Relaxed surfaces of InNi2Si2 (I4/mmm)

Miller indices refer to the conventional cell with roughly a = 4.0 Å, c = 9.2 Å. A slab's termination, or an adsorbate's site, needn't be the most stable one. Unless it was free, the lattice is the bulk crystal's, which may come from another functional.

A (001) slab (2 In, 4 Ni and 4 Si atoms), relaxed in RPBE with the first 6 atoms held:
10
Lattice="4.0687 0 0 0 4.0687 0 0 0 22.5276" pbc="T T F"
In 0 0 5.808
Si 2.034 2.034 7.071
Ni 2.034 0 8.264
Ni 0 2.034 8.264
Si 0 0 9.421
In 2.034 2.034 10.607
Si 0 0 11.792
Ni 2.034 0 12.828
Ni 0 2.034 12.828
Si 2.034 2.034 13.844

A (001) slab (2 In, 4 Ni and 4 Si atoms), relaxed in RPBE with the first 6 atoms held:
10
Lattice="4.0687 0 0 0 4.0687 0 0 0 22.5276" pbc="T T F"
Si 2.034 2.034 6.183
Ni 2.034 0 7.199
Ni 0 2.034 7.199
Si 0 0 8.234
In 2.034 2.034 9.421
Si 0 0 10.607
Ni 2.034 0 11.656
Ni 0 2.034 11.656
Si 2.034 2.034 12.864
In 0 0 14.138

A (001) slab with H added as an adsorbate (1 H, 4 In, 8 Ni and 8 Si atoms), relaxed in RPBE with the first 12 atoms held:
21
Lattice="4.0687 4.0687 0 -4.0687 4.0687 0 0 0 22.5276" pbc="T T F"
In 0 0 5.808
In 0 4.069 5.808
Si -2.034 2.034 7.071
Si 2.034 2.034 7.071
Ni 0 2.034 8.264
Ni -2.034 4.069 8.264
Ni 2.034 4.069 8.264
Ni 0 6.103 8.264
Si 0 0 9.421
Si 0 4.069 9.421
In -2.034 2.034 10.607
In 2.034 2.034 10.607
Si 0.001 0.003 11.802
Si -0.001 4.072 11.802
Ni 0.074 2.038 12.859
Ni 2.034 4.002 12.857
Ni -2.034 4.15 12.861
Ni -0.074 6.107 12.859
Si -2.034 2.041 13.729
Si 2.034 2.043 14.144
H 2.034 2.048 15.659

A (001) slab with H added as an adsorbate (1 H, 4 In, 8 Ni and 8 Si atoms), relaxed in RPBE with the first 12 atoms held:
21
Lattice="4.0687 4.0687 0 -4.0687 4.0687 0 0 0 22.5276" pbc="T T F"
Si -2.034 2.034 6.183
Si 2.034 2.034 6.183
Ni 0 2.034 7.199
Ni -2.034 4.069 7.199
Ni 2.034 4.069 7.199
Ni 0 6.103 7.199
Si 0 0 8.234
Si 0 4.069 8.234
In -2.034 2.034 9.421
In 2.034 2.034 9.421
Si 0 0 10.607
Si 0 4.069 10.607
Ni 0.108 2.034 11.676
Ni 2.034 3.965 11.677
Ni -2.034 4.177 11.676
Ni -0.104 6.103 11.677
Si -2.032 2.037 12.537
Si 2.036 2.036 13.014
In 0.001 0.001 13.973
In 0.001 4.069 13.973
H 2.035 2.035 14.542

A (001) slab with S added as an adsorbate (4 In, 8 Ni, 1 S and 8 Si atoms), relaxed in RPBE with the first 12 atoms held:
21
Lattice="4.0687 4.0687 0 -4.0687 4.0687 0 0 0 22.5276" pbc="T T F"
In 0 0 5.808
In 0 4.069 5.808
Si -2.034 2.034 7.071
Si 2.034 2.034 7.071
Ni 0 2.034 8.264
Ni -2.034 4.069 8.264
Ni 2.034 4.069 8.264
Ni 0 6.103 8.264
Si 0 0 9.421
Si 0 4.069 9.421
In -2.034 2.034 10.607
In 2.034 2.034 10.607
Si 0 0 11.801
Si 0 4.069 11.801
Ni 0.086 2.034 12.868
Ni 2.034 3.983 12.868
Ni -2.034 4.155 12.868
Ni -0.086 6.103 12.868
Si -2.034 2.034 13.705
Si 2.034 2.034 14.251
S 2.034 2.034 16.242

A (001) slab (4 In, 8 Ni and 8 Si atoms), relaxed in RPBE with the first 12 atoms held:
20
Lattice="4.0687 4.0687 0 -4.0687 4.0687 0 0 0 22.5276" pbc="T T F"
In 0 0 5.808
In 0 4.069 5.808
Si -2.034 2.034 7.071
Si 2.034 2.034 7.071
Ni 0 2.034 8.264
Ni -2.034 4.069 8.264
Ni 2.034 4.069 8.264
Ni 0 6.103 8.264
Si 0 0 9.421
Si 0 4.069 9.421
In -2.034 2.034 10.607
In 2.034 2.034 10.607
Si 0 0.067 11.808
Si 0 4.132 11.807
Ni 0 2.114 12.833
Ni -2.034 4.431 12.813
Ni 2.034 4.431 12.813
Ni 0 6.182 12.826
Si -2.036 2.398 13.819
Si 2.036 2.398 13.819
